Relaxed structures: Pn-3m Cu2O(110) on F-43m ZnTe(110)

1 cell of Cu2O(110) on 1 of ZnTe(110), with [001] along [1-10]; the film is strained by +1.5% and +1.5% in the plane and −2.6% along its normal. The learned potential PET-MAD placed the film on the substrate, for up to three pairs of terminations. DFT then relaxed up to 6 Å on each side of the interface, with the rest of the substrate held and the rest of the film rigid, and the same atoms of each slab alone.

The strained slab of Pn-3m Cu2O(110) alone (32 Cu and 16 O atoms), relaxed in r2SCAN+rVV10:
48
Lattice="4.303 0 0 0 6.0853 0 0 0 35.84" pbc="T T F"
Cu 0.949 3.926 7.086
O 1.482 0.883 7.723
O 3.461 3.925 7.653
Cu 2.547 2.334 7.82
Cu 2.548 5.517 7.82
Cu 0.354 0.883 9.154
Cu 0.036 3.924 9.342
O 3.465 0.882 10.579
Cu 2.423 2.413 10.636
Cu 2.423 5.437 10.636
O 1.354 3.925 10.655
Cu 0.214 0.881 12.078
Cu 0.213 3.924 12.079
O 1.326 0.881 13.539
Cu 2.367 2.399 13.54
O 3.402 3.924 13.539
Cu 2.366 5.447 13.539
Cu 0.213 0.881 15
Cu 0.214 3.924 14.999
O 3.402 0.881 16.46
Cu 2.366 2.405 16.46
O 1.326 3.924 16.46
Cu 2.367 5.442 16.461
Cu 0.214 0.881 17.92
Cu 0.213 3.924 17.921
O 1.326 0.881 19.381
Cu 2.367 2.399 19.382
O 3.402 3.924 19.381
Cu 2.366 5.447 19.381
Cu 0.213 0.881 20.842
Cu 0.214 3.924 20.841
O 3.402 0.881 22.302
Cu 2.366 2.405 22.302
O 1.326 3.924 22.302
Cu 2.367 5.442 22.303
Cu 0.214 0.881 23.762
Cu 0.213 3.924 23.763
O 1.368 0.886 25.169
Cu 2.441 2.389 25.205
Cu 2.437 5.465 25.201
O 3.465 3.928 25.258
Cu 0.069 0.879 26.492
Cu 0.307 3.928 26.721
Cu 2.542 2.483 28.012
Cu 2.54 5.372 28.016
O 3.466 0.884 28.144
O 1.466 3.927 28.124
Cu 0.951 0.886 28.77
